Relaxed crystal structures

NiSn (Pmmn), relaxed in r2SCAN:
{"group": "Pmmn", "origin": 2, "cell": {"a": 3.522, "b": 3.622, "c": 5.195}, "sites": [["Ni", "2a", 0.25, 0.25, 0.1645], ["Sn", "2a", 0.25, 0.25, 0.6799]]}

PdSi (P4/nmm), relaxed in r2SCAN:
{"group": "P4/nmm", "origin": 2, "cell": {"a": 3.376, "c": 4.985}, "sites": [["Pd", "2c", 0.25, 0.25, 0.1666], ["Si", "2c", 0.25, 0.25, 0.6577]]}

PdGe (P4/nmm), relaxed in r2SCAN:
{"group": "P4/nmm", "origin": 2, "cell": {"a": 3.498, "c": 5.135}, "sites": [["Pd", "2c", 0.25, 0.25, 0.1626], ["Ge", "2c", 0.25, 0.25, 0.6663]]}

PtSi (P4/nmm), relaxed in r2SCAN:
{"group": "P4/nmm", "origin": 2, "cell": {"a": 3.43, "c": 4.937}, "sites": [["Pt", "2c", 0.25, 0.25, 0.1783], ["Si", "2c", 0.25, 0.25, 0.6674]]}

NiGe (P4/nmm), relaxed in PBEsol:
{"group": "P4/nmm", "origin": 2, "cell": {"a": 3.264, "c": 4.799}, "sites": [["Ni", "2c", 0.25, 0.25, 0.1562], ["Ge", "2c", 0.25, 0.25, 0.6668]]}
